Relaxed structures from a DFT study of the gas-phase oxidative addition TaHCp2 + H2 → TaH3Cp2

They can include metastable forms and fragments. Learned potentials proposed many of the starting structures.

A free molecule (10 C, 11 H and 1 Ta atoms, triplet), relaxed in ωB97X-D3(BJ):
22
pbc="F F F"
Ta 0.195 0.113 -0.311
C 0.735 0.474 1.953
H -0.02 0.817 2.66
C 1.042 -0.887 1.646
H 0.562 -1.765 2.076
C 2.111 -0.896 0.701
H 2.585 -1.778 0.274
C 2.454 0.457 0.427
H 3.224 0.787 -0.267
C 1.614 1.306 1.198
H 1.642 2.394 1.215
C -1.376 -1.165 -1.579
H -1.079 -2.061 -2.123
C -1.409 0.158 -2.098
H -1.118 0.453 -3.104
C -1.872 1.036 -1.079
H -2.021 2.11 -1.175
C -2.122 0.251 0.085
H -2.504 0.622 1.036
C -1.816 -1.109 -0.224
H -1.926 -1.96 0.448
H 1.101 0.645 -1.76

A free molecule (10 C, 11 H and 1 Ta atoms, singlet), relaxed in ωB97X-D3(BJ):
22
pbc="F F F"
Ta 0.182 -0.156 -0.315
C 1.601 -1.255 1.258
H 1.593 -2.337 1.386
C 2.445 -0.52 0.378
H 3.176 -0.949 -0.304
C 2.166 0.867 0.53
H 2.663 1.683 0.008
C 1.134 0.993 1.506
H 0.703 1.928 1.863
C 0.786 -0.317 1.955
H 0.044 -0.557 2.717
C -1.77 1.159 -0.255
H -1.813 2.071 0.34
C -2.118 -0.152 0.191
H -2.471 -0.417 1.187
C -1.951 -1.051 -0.904
H -2.149 -2.121 -0.895
C -1.496 -0.29 -2.018
H -1.261 -0.688 -3.003
C -1.388 1.074 -1.626
H -1.082 1.903 -2.263
H 1.005 -0.866 -1.737
